Relaxed surfaces of Zr2Te (C2/m)

Miller indices refer to the conventional cell with roughly a = 15.4 Å, b = 3.8 Å, c = 10.2 Å, beta = 90.5°. A slab's termination, or an adsorbate's site, needn't be the most stable one. Unless it was free, the lattice is the bulk crystal's, which may come from another functional.

A (001) slab (4 Te and 8 Zr atoms), relaxed in RPBE:
12
Lattice="3.8464 0 0 -1.9232 7.7899 0 0 0 22.7084" pbc="T T F"
Te 1.923 5.572 7.53
Zr 0 3.388 7.833
Te 1.923 1.2 8.191
Zr 0 6.311 9.735
Zr 1.923 3.753 10.159
Zr 0 1.279 10.503
Zr 1.923 6.498 12.205
Zr 0 4.024 12.549
Zr 1.923 1.465 12.973
Te 0 6.577 14.517
Zr 1.923 4.389 14.875
Te 0 2.204 15.178

A (001) slab with H added as an adsorbate (1 H, 8 Te and 16 Zr atoms), relaxed in RPBE with the first 12 atoms held:
25
Lattice="7.6928 0 0 -1.9232 7.7899 0 0 0 22.7084" pbc="T T F"
Te 1.923 5.572 6.28
Te 5.77 5.572 6.28
Zr 0 3.388 6.583
Zr 3.846 3.388 6.583
Te 1.923 1.2 6.941
Te 5.77 1.2 6.941
Zr 0 6.311 8.485
Zr 3.846 6.311 8.485
Zr 1.923 3.753 8.909
Zr 5.77 3.753 8.909
Zr 0 1.279 9.253
Zr 3.846 1.279 9.253
Zr 1.925 6.483 10.947
Zr 5.766 6.438 10.954
H -0.002 0.719 11.235
Zr 0.017 4.027 11.296
Zr 3.83 4.009 11.299
Zr 1.949 1.44 11.74
Zr 5.741 1.447 11.74
Te 0.009 6.562 13.264
Te 3.837 6.569 13.268
Zr 1.926 4.382 13.622
Zr 5.765 4.382 13.591
Te 3.845 2.19 13.933
Te 0 2.199 13.955

A (001) slab with H added as an adsorbate (1 H, 8 Te and 16 Zr atoms), relaxed in RPBE with the first 12 atoms held:
25
Lattice="7.6928 0 0 -1.9232 7.7899 0 0 0 22.7084" pbc="T T F"
Te 1.923 5.572 6.28
Te 5.77 5.572 6.28
Zr 0 3.388 6.583
Zr 3.846 3.388 6.583
Te 1.923 1.2 6.941
Te 5.77 1.2 6.941
Zr 0 6.311 8.485
Zr 3.846 6.311 8.485
Zr 1.923 3.753 8.909
Zr 5.77 3.753 8.909
Zr 0 1.279 9.253
Zr 3.846 1.279 9.253
Zr 1.925 6.514 10.965
Zr 5.77 6.517 10.956
Zr -0.077 4.028 11.296
Zr 3.924 4.033 11.3
Zr 1.933 1.437 11.742
Zr 5.758 1.451 11.709
H 1.924 3.539 11.7
Te 0.001 6.577 13.276
Te 3.848 6.568 13.273
Zr 1.916 4.362 13.547
Zr 5.777 4.396 13.66
Te -0.019 2.181 13.94
Te 3.865 2.197 13.952

A (001) slab with OH added as an adsorbate (1 H, 1 O, 8 Te and 16 Zr atoms), relaxed in RPBE with the first 12 atoms held:
26
Lattice="7.6928 0 0 -1.9232 7.7899 0 0 0 22.7084" pbc="T T F"
Te 1.923 5.572 6.28
Te 5.77 5.572 6.28
Zr 0 3.388 6.583
Zr 3.846 3.388 6.583
Te 1.923 1.2 6.941
Te 5.77 1.2 6.941
Zr 0 6.311 8.485
Zr 3.846 6.311 8.485
Zr 1.923 3.753 8.909
Zr 5.77 3.753 8.909
Zr 0 1.279 9.253
Zr 3.846 1.279 9.253
Zr 1.92 6.505 10.963
Zr 5.772 6.49 10.965
Zr 0.024 4.04 11.31
Zr 3.822 4.033 11.304
Zr 1.916 1.495 11.713
Zr 5.779 1.484 11.708
Te -0.007 6.579 13.269
Te 3.854 6.575 13.256
Zr 1.929 4.398 13.64
Te -0.028 2.229 13.903
Te 3.877 2.218 13.895
Zr 5.763 4.481 14.084
O 5.765 4.85 15.998
H 5.754 5.311 16.846

A (001) slab with OH added as an adsorbate (1 H, 1 O, 8 Te and 16 Zr atoms), relaxed in RPBE with the first 12 atoms held:
26
Lattice="7.6928 0 0 -1.9232 7.7899 0 0 0 22.7084" pbc="T T F"
Te 1.923 5.572 6.28
Te 5.77 5.572 6.28
Zr 0 3.388 6.583
Zr 3.846 3.388 6.583
Te 1.923 1.2 6.941
Te 5.77 1.2 6.941
Zr 0 6.311 8.485
Zr 3.846 6.311 8.485
Zr 1.923 3.753 8.909
Zr 5.77 3.753 8.909
Zr 0 1.279 9.253
Zr 3.846 1.279 9.253
Zr 1.971 6.466 10.954
Zr 5.723 6.483 10.96
Zr 3.872 4.027 11.318
Zr -0.023 4.019 11.396
Zr 5.704 1.45 11.699
Zr 1.975 1.522 11.676
Te 0.019 6.707 13.116
Te 3.83 6.411 13.372
Te -0.019 1.959 13.798
Zr 1.631 4.414 13.927
Zr 6.051 4.435 13.932
Te 3.849 2.415 13.974
O 0.002 4.675 15.451
H -0.003 3.949 16.101

A (001) slab (8 Te and 16 Zr atoms), relaxed in RPBE with the first 12 atoms held:
24
Lattice="7.6928 0 0 -1.9232 7.7899 0 0 0 22.7084" pbc="T T F"
Te 1.923 5.572 6.28
Te 5.77 5.572 6.28
Zr 0 3.388 6.583
Zr 3.846 3.388 6.583
Te 1.923 1.2 6.941
Te 5.77 1.2 6.941
Zr 0 6.311 8.485
Zr 3.846 6.311 8.485
Zr 1.923 3.753 8.909
Zr 5.77 3.753 8.909
Zr 0 1.279 9.253
Zr 3.846 1.279 9.253
Zr 1.923 6.497 10.955
Zr 5.77 6.497 10.955
Zr -0.001 4.024 11.296
Zr 3.847 4.024 11.296
Zr 1.924 1.466 11.722
Zr 5.77 1.465 11.721
Te 0 6.578 13.266
Te 3.847 6.576 13.265
Zr 1.923 4.391 13.623
Zr 5.771 4.39 13.623
Te 0 2.205 13.925
Te 3.847 2.206 13.927
